Relaxed structures from a DFT study of interstitial H in amorphous In-Ga-Zn oxide (In:Ga:Zn = 5:1:6)

They can include metastable forms and reference structures, such as a clean host or a free molecule. Learned potentials proposed many of the starting structures, and made any amorphous part.

A periodic cell (Ga6In30O90Zn36), relaxed in r2SCAN:
162
Lattice="12.6607 0 0 0 12.6607 0 0 0 12.6607" pbc="T T T"
O 10.115 3.603 0.198
O 5.576 6.76 0.228
O 2.203 12.04 0.311
O 6.972 3.817 0.407
Zn 2.378 2.543 0.474
O 8.217 12.25 0.499
O 11.273 8.004 0.618
In 2.505 9.893 0.593
In 3.612 5.984 0.669
O 6.701 9.398 0.797
Zn 5.585 2.61 0.881
In 6.224 11.434 0.875
O 2.317 4.393 1.204
In 11.794 0.148 1.426
O 3.244 7.915 1.364
In 6.75 5.604 1.502
O 8.559 6.839 1.46
O 11.662 10.655 1.474
Zn 9.563 10.864 1.451
O 4.364 10.509 1.574
O 12.064 2.326 1.71
Zn 5.056 8.585 1.665
O 0.673 6.641 1.872
Ga 10.394 3.195 1.981
Zn 8.241 0.738 2.133
Zn 7.743 8.457 2.227
Zn 2.388 12.518 2.232
O 2.469 1.846 2.299
Zn 0.489 4.789 2.259
O 4.773 5.173 2.319
Zn 11.652 7.646 2.439
O 10.039 12.603 2.497
O 8.857 2.47 2.6
O 1.897 9.962 2.576
O 6.469 12.544 2.68
O 5.588 2.568 2.769
O 11.024 4.651 2.93
O 8.544 10.019 3.036
O 0.495 12.531 2.979
In 3.362 3.725 3.067
Zn 9.472 5.861 3.122
In 2.058 7.791 3.148
O 6.024 7.768 3.143
O 7.639 5.171 3.349
In 0.045 10.411 3.395
Zn 7.38 3.253 3.502
In 0.601 1.928 3.613
Zn 4.015 10.41 3.569
O 1.292 3.906 3.841
Zn 4.752 6.422 3.904
O 10.319 7.454 3.858
O 0.151 8.284 3.923
O 3.446 12.265 3.887
In 5.027 0.974 4.001
O 2.844 5.944 4.054
Zn 7.377 11.34 4.083
O 3.618 8.662 4.479
In 10.37 0.135 4.567
O 11.379 2.011 4.649
O 10.995 10.718 4.598
O 8.319 0.261 4.757
O 5.741 10.565 4.771
O 3.96 2.741 4.905
Zn 5.981 8.668 4.93
In 9.474 9.208 4.86
Zn 10.78 3.851 5.016
Zn 7.714 6.013 5.168
Ga 1.596 5.257 5.293
O 7.182 2.942 5.402
In 11.837 7.064 5.427
O 7.801 7.955 5.415
O 1.028 10.457 5.403
O 1.208 1.084 5.482
O 9.436 5.203 5.511
Zn 2.187 12.094 5.459
Zn 5.454 3.783 5.646
O 5.668 5.782 5.557
O 12.341 5.058 5.689
O 5.748 0.592 6.068
Ga 7.539 1.281 6.067
O 1.33 7.057 6.152
In 2.432 9.031 6.173
Zn 2.491 2.284 6.263
O 10.948 8.62 6.435
O 8.433 10.494 6.372
Zn 5.278 11.331 6.506
In 11.992 10.562 6.617
O 10.995 12.499 6.616
Zn 12.173 1.404 6.664
O 2.099 4.164 6.699
O 3.322 11.002 6.682
O 5.647 8.458 7.105
O 10.716 3.099 7.168
Ga 5.453 6.612 7.226
Zn 7.634 8.914 7.177
Zn 9.425 4.769 7.367
O 5.264 3.513 7.573
O 8.318 0.969 7.692
O 3.159 1.103 7.713
Zn 5.023 1.53 7.711
In 12.488 4.168 7.719
In 9.242 11.761 7.846
Zn 3.457 4.353 8.046
O 6.993 5.927 8.048
O 0.496 2.237 8.102
Zn 1.508 6.953 8.149
O 10.777 5.968 8.174
O 2.764 8.518 8.159
O 0.691 11.426 8.198
O 4.085 6.132 8.318
In 10.783 8.145 8.544
O 10.774 10.384 8.507
O 5.384 11.157 8.484
O 0.192 8.372 8.642
In 2.794 11.839 8.583
O 8.398 3.785 8.723
Ga 6.627 4.124 8.661
O 8.655 8.471 8.747
In 9.774 2.177 8.906
In 4.59 9.21 8.922
O 0.774 5.418 9.103
Zn 1.96 1.934 9.255
Ga 11.911 11.626 9.345
O 10.615 0.251 9.468
O 5.683 1.546 9.519
O 3.084 3.471 9.727
In 7.735 6.871 9.759
O 8.235 11.471 9.831
In 6.381 12.353 9.924
In 1.321 9.374 9.989
O 11.131 3.459 10.063
O 5.66 7.836 10.121
O 3.168 10.319 10.124
In 11.21 5.558 10.211
Zn 4.671 6.064 10.245
O 2.331 0.358 10.334
O 5.927 4.482 10.333
Zn 8.874 9.724 10.468
Zn 4.751 2.867 10.617
O 10.865 7.603 10.623
O 8.711 1.759 10.804
In 1.665 4.604 10.859
O 0.024 10.917 10.862
O 8.963 5.589 11
O 3.095 6.011 11.335
O 8.087 8.207 11.366
In 9.508 12.56 11.394
O 1.173 2.647 11.635
In 8.401 3.642 11.589
Zn 0.861 12.586 11.563
O 5.403 11.982 11.717
Zn 3.687 0.161 11.766
O 12.578 5.328 11.851
Zn 6.251 8.305 11.931
O 9.958 10.523 11.924
In 11.805 2.812 11.954
O 11.653 0.633 12.072
O 1.14 8.794 12.055
In 9.62 7.216 12.341
Zn 11.764 9.772 12.346
O 4.201 2.082 12.353
Zn 0.32 7.074 12.627
